Relaxed structures: P63/mmc Be(0001) on P63/mmc Sc2O2S(0001)

7 cells of Be(0001) on 3 of Sc2O2S(0001), with [5-4-10] along [1-100]; the film is strained by +2.1% and +2.1% in the plane and +0.0% along its normal. The learned potential PET-MAD placed the film on the substrate, for up to three pairs of terminations. DFT then relaxed up to 6 Å on each side of the interface, with the rest of the substrate held and the rest of the film rigid, and the same atoms of each slab alone.

The interface (Be42O18S9Sc18), relaxed in r2SCAN+rVV10:
87
Lattice="0 6.1096 0 -5.2911 -3.0548 0 0 0 43.2" pbc="T T F"
O -1.766 -1.017 7.421
O -3.53 2.037 7.421
O -0.003 2.038 7.421
Sc -3.532 -2.037 7.997
Sc -1.768 1.018 7.997
Sc -0.004 4.072 7.997
S -3.531 -0.001 9.78
S -0.004 -0.001 9.78
S -1.768 3.054 9.78
Sc -3.531 -2.038 11.569
Sc -1.767 1.017 11.569
Sc -0.003 4.071 11.569
O -1.768 -1.019 12.084
O -3.532 2.036 12.084
O -0.004 2.036 12.084
O -3.527 -2.037 13.715
O -1.764 1.018 13.715
O 0 4.073 13.715
Sc -1.764 -1.018 14.238
Sc -3.527 2.037 14.238
Sc 0 2.036 14.238
S -3.527 0 16.031
S 0 0 16.031
S -1.764 3.055 16.031
Sc -1.764 -1.018 17.824
Sc -3.527 2.037 17.824
Sc 0 2.036 17.824
O -3.527 -2.037 18.347
O -1.764 1.018 18.347
O 0 4.073 18.347
O -1.761 -1.01 19.973
O -3.52 2.029 19.973
O -0.009 2.033 19.973
Sc -1.764 1.017 20.475
Sc -3.528 4.072 20.499
Sc 0 4.072 20.498
S -3.572 -0.043 22.287
S -5.237 3.032 22.287
S -1.774 3.109 22.29
Sc -1.763 1.012 23.829
Sc -0.003 4.065 24.192
Sc -3.528 4.065 24.271
O -1.731 -0.895 24.602
O -3.436 1.935 24.588
O -0.126 1.994 24.601
Be -1.533 -0.562 26.204
Be -3.252 1.614 26.19
Be -0.512 2.006 26.205
Be -3.699 -0.671 26.934
Be -4.611 3.242 26.933
Be -2.264 3.538 26.928
Be -5.29 1.02 26.967
Be -1.764 1.022 28.192
Be -4.784 -1.576 28.609
Be -2.5 -1.179 28.603
Be -3.292 2.76 28.615
Be -4.034 0.565 28.665
Be -1.017 3.213 28.662
Be -0.227 5.386 28.666
Be -3.775 -0.742 30.441
Be -1.505 -0.287 30.362
Be -5.29 1.01 30.45
Be -3.014 1.451 30.361
Be -0.759 1.886 30.362
Be -4.522 3.198 30.442
Be -2.268 3.638 30.443
Be -4.785 -1.606 32.21
Be -2.518 -1.17 32.21
Be -4.029 0.576 32.21
Be -1.762 1.012 32.21
Be -3.273 2.758 32.21
Be -1.006 3.194 32.21
Be -0.25 5.376 32.21
Be -3.778 -0.73 33.993
Be -1.51 -0.294 33.993
Be -5.29 1.015 33.993
Be -3.022 1.452 33.993
Be -0.754 1.888 33.993
Be -4.534 3.197 33.993
Be -2.266 3.634 33.993
Be -4.785 -1.603 35.814
Be -2.518 -1.166 35.814
Be -4.029 0.579 35.814
Be -1.762 1.016 35.814
Be -3.273 2.761 35.814
Be -1.006 3.198 35.814
Be -0.25 5.38 35.814

The strained slab of P63/mmc Be(0001) alone (Be42), relaxed in r2SCAN+rVV10:
42
Lattice="0 6.1096 0 -5.2911 -3.0548 0 0 0 22.4" pbc="T T F"
Be -3.774 -0.744 6.687
Be -1.506 -0.308 6.687
Be -5.285 1.002 6.687
Be -3.018 1.438 6.687
Be -0.75 1.874 6.687
Be -4.529 3.184 6.687
Be -2.262 3.62 6.687
Be -4.783 -1.615 8.504
Be -2.515 -1.179 8.504
Be -4.027 0.567 8.504
Be -1.76 1.003 8.504
Be -3.271 2.749 8.504
Be -1.004 3.185 8.504
Be -0.248 5.367 8.504
Be -3.774 -0.745 10.293
Be -1.507 -0.308 10.293
Be -5.286 1.001 10.293
Be -3.019 1.437 10.293
Be -0.751 1.874 10.294
Be -4.53 3.183 10.293
Be -2.263 3.619 10.293
Be -4.785 -1.617 12.088
Be -2.517 -1.181 12.088
Be -4.029 0.565 12.088
Be -1.761 1.001 12.088
Be -3.273 2.747 12.088
Be -1.006 3.183 12.088
Be -0.25 5.365 12.088
Be -3.777 -0.741 13.871
Be -1.51 -0.305 13.871
Be -5.289 1.004 13.871
Be -3.022 1.441 13.871
Be -0.754 1.877 13.871
Be -4.533 3.186 13.871
Be -2.266 3.623 13.871
Be -4.785 -1.614 15.692
Be -2.517 -1.177 15.692
Be -4.029 0.568 15.692
Be -1.761 1.005 15.692
Be -3.273 2.75 15.692
Be -1.006 3.187 15.692
Be -0.25 5.369 15.692
